Relaxed surfaces of CdGa4Sb4Te (R3m)

Miller indices refer to the conventional cell with roughly a = 4.3 Å, c = 53.4 Å. A slab's termination, or an adsorbate's site, needn't be the most stable one. Unless it was free, the lattice is the bulk crystal's, which may come from another functional.

A (11-20) slab (5 Cd, 20 Ga, 20 Sb and 5 Te atoms), relaxed in r2SCAN+rVV10:
50
Lattice="7.5359 0 0 2.512 18.0264 0 0 0 23.0817" pbc="T T F"
Te 5.043 16.697 6.738
Sb 7.6 2.89 6.934
Sb 7.644 13.329 6.943
Sb 5.079 6.313 6.985
Sb 2.595 9.838 6.979
Cd 0.268 0.207 7.511
Ga 5.274 3.79 7.737
Ga 7.825 10.819 7.746
Ga 5.33 14.304 7.672
Ga 2.785 7.324 7.754
Cd 6.118 17.84 9.129
Ga 1.091 3.513 9.307
Ga 6.14 7.015 9.332
Ga 3.659 10.583 9.312
Ga 8.672 14.082 9.287
Te 8.711 16.733 9.266
Sb 3.599 2.596 9.363
Sb 1.126 6.177 9.41
Sb 6.162 9.686 9.41
Sb 3.665 13.254 9.39
Sb 7.433 2.66 11.541
Ga 4.894 3.457 11.541
Sb 4.915 6.146 11.541
Ga 2.423 7.079 11.541
Sb 2.449 9.749 11.541
Ga 7.465 10.605 11.541
Sb 7.478 13.277 11.541
Ga 4.955 14.121 11.541
Te 4.971 16.764 11.541
Cd 9.902 17.911 11.541
Sb 3.599 2.596 13.718
Sb 1.126 6.177 13.672
Ga 6.14 7.015 13.749
Sb 6.162 9.686 13.671
Sb 3.665 13.254 13.692
Ga 1.091 3.513 13.775
Ga 3.659 10.583 13.77
Ga 8.672 14.082 13.795
Te 8.711 16.733 13.816
Cd 6.118 17.84 13.952
Ga 5.274 3.79 15.344
Ga 2.785 7.324 15.328
Ga 7.825 10.819 15.336
Ga 5.33 14.304 15.41
Cd 0.268 0.207 15.57
Sb 7.6 2.89 16.148
Sb 5.079 6.313 16.097
Sb 2.595 9.838 16.103
Sb 7.644 13.329 16.138
Te 5.043 16.697 16.344

A (0 1 -1 20) slab (5 Cd, 20 Ga, 20 Sb and 5 Te atoms), relaxed in r2SCAN+rVV10 with the first 10 atoms held:
50
Lattice="4.3508 0 0 0 30.9184 0 0 0 23.4893" pbc="T T F"
Ga 2.175 9.568 11.64
Te 0 14.165 11.584
Ga 2.175 3.446 11.726
Sb 0 8.056 11.687
Sb 0 1.923 11.758
Sb 0 26.712 11.833
Ga 2.175 28.233 11.799
Cd 2.175 15.912 11.863
Sb 0 20.58 11.906
Ga 2.175 22.103 11.874
Te 0 20.35 6.804
Sb 0 7.823 7.14
Sb 0 14.098 7.13
Sb 0 1.683 7.204
Sb 0 26.441 7.294
Cd 2.175 21.78 7.718
Ga 2.175 2.961 7.92
Ga 2.175 9.105 7.877
Ga 2.175 15.35 7.941
Ga 2.175 27.725 8
Ga 0 12.681 9.37
Te 2.175 17.424 9.448
Cd 0 19.316 9.399
Ga 0 6.521 9.477
Sb 2.175 11.155 9.516
Ga 0 0.389 9.558
Sb 2.175 5.002 9.572
Sb 2.175 29.783 9.635
Sb 2.175 23.649 9.725
Ga 0 25.162 9.66
Te 2.175 11.106 13.813
Sb 2.175 4.989 13.86
Ga 0 6.486 13.87
Sb 2.175 29.841 13.927
Ga 0 0.447 13.995
Sb 2.175 23.726 14.003
Sb 2.175 17.575 14.065
Ga 0 19.107 14.126
Ga 0 25.253 14.079
Cd 0 12.961 14.168
Ga 2.175 3.019 15.598
Cd 2.175 9.043 15.585
Ga 2.175 27.856 15.644
Ga 2.175 15.563 15.726
Ga 2.175 21.726 15.683
Sb 0 1.762 16.343
Te 0 7.543 16.328
Sb 0 20.449 16.439
Sb 0 26.597 16.403
Sb 0 14.327 16.564

A (11-23) slab (5 Cd, 20 Ga, 20 Sb and 5 Te atoms), relaxed in r2SCAN+rVV10 with the first 18 atoms held:
50
Lattice="7.5359 0 0 -1.256 18.1572 0 0 0 24.8607" pbc="T T F"
Te 5.024 16.129 10.609
Cd 2.512 17.365 10.758
Sb 3.768 1.944 11.088
Ga 1.256 2.8 11.191
Sb 1.256 5.435 11.51
Ga 6.28 6.288 11.612
Sb 6.28 8.923 11.93
Ga 3.768 9.778 12.034
Sb 3.768 12.415 12.352
Ga 1.256 13.253 12.453
Te 1.256 15.868 12.769
Cd 6.28 17.104 12.918
Sb 0 1.684 13.248
Ga 5.024 2.539 13.351
Sb 5.024 5.175 13.669
Ga 2.512 6.027 13.772
Sb 2.512 8.662 14.09
Ga 0 9.518 14.193
Sb 1.355 5.817 7.05
Sb 6.444 9.597 7.405
Ga 6.796 7.023 7.843
Sb 3.961 13.048 7.822
Te 1.45 16.463 8.202
Ga 4.135 10.45 8.304
Sb 0.314 2.414 8.709
Ga 1.671 13.944 8.693
Cd -0.869 17.828 9.081
Sb 4.984 5.746 9.339
Ga 2.383 6.452 9.325
Ga 5.527 3.184 9.553
Sb 2.48 9.098 9.809
Ga -0.02 10.009 9.806
Sb -0.029 12.656 10.219
Ga 4.982 13.496 10.233
Sb -0.041 12.175 14.497
Ga 4.952 12.97 14.68
Te 5.045 15.635 15.024
Sb 3.528 1.318 15.237
Cd 2.422 16.638 15.225
Ga 1.068 2.565 15.527
Ga 6.677 6.143 15.471
Ga 4.158 9.602 15.862
Sb 1.466 5.108 16.08
Ga 1.629 12.979 16.336
Sb 6.48 8.565 16.468
Ga 5.539 1.407 16.778
Cd -0.832 16.851 16.896
Sb 3.963 11.994 16.96
Te 1.408 15.296 17.535
Sb 0.261 1.322 17.842

A (11-26) slab (5 Cd, 20 Ga, 20 Sb and 5 Te atoms), relaxed in r2SCAN+rVV10 with the first 19 atoms held:
50
Lattice="7.5359 0 0 2.512 18.544 0 0 0 24.7555" pbc="T T F"
Sb 2.512 7.461 10.396
Ga 7.536 8.298 10.598
Sb 3.768 0.117 10.862
Ga 1.256 0.955 11.064
Sb 7.536 10.88 11.221
Ga 5.024 11.7 11.419
Sb 1.256 3.535 11.687
Ga 6.28 4.37 11.888
Te 5.024 14.261 12.038
Cd 2.512 15.472 12.33
Sb 6.28 6.95 12.511
Ga 3.768 7.788 12.713
Sb 2.512 18.151 12.976
Ga 5.024 0.445 13.179
Sb 3.768 10.369 13.336
Ga 8.792 11.19 13.534
Sb 5.024 3.025 13.801
Ga 2.512 3.86 14.003
Te 8.792 13.751 14.152
Sb 1.139 3.921 7.535
Te 5.422 15.31 7.479
Sb 6.58 8.075 8.087
Ga 6.071 12.79 8.177
Ga 6.717 5.449 8.287
Cd 3.146 16.654 8.429
Sb 0.278 0.979 8.548
Ga 4.254 8.871 9.001
Sb 3.788 11.483 8.962
Ga 8.54 12.252 9.081
Ga 5.445 1.55 9.461
Sb 4.901 4.096 9.596
Ga 2.341 4.869 9.703
Te 8.958 14.887 9.801
Cd 6.365 15.961 10.086
Sb 2.426 6.42 14.527
Cd 6.151 14.669 14.593
Ga 7.506 7.418 14.843
Sb 6.008 17.54 14.857
Ga 1.068 0.258 15.345
Ga 6.643 3.91 15.699
Sb 7.774 9.929 15.655
Ga 4.974 10.642 15.752
Sb 1.426 2.739 16.177
Cd 2.904 14.706 16.21
Ga 4.012 7.32 16.394
Ga 8.021 17.469 16.394
Te 5.152 13.18 16.723
Sb 6.346 6.201 16.948
Sb 3.023 9.565 17.266
Sb 2.737 17.239 17.431
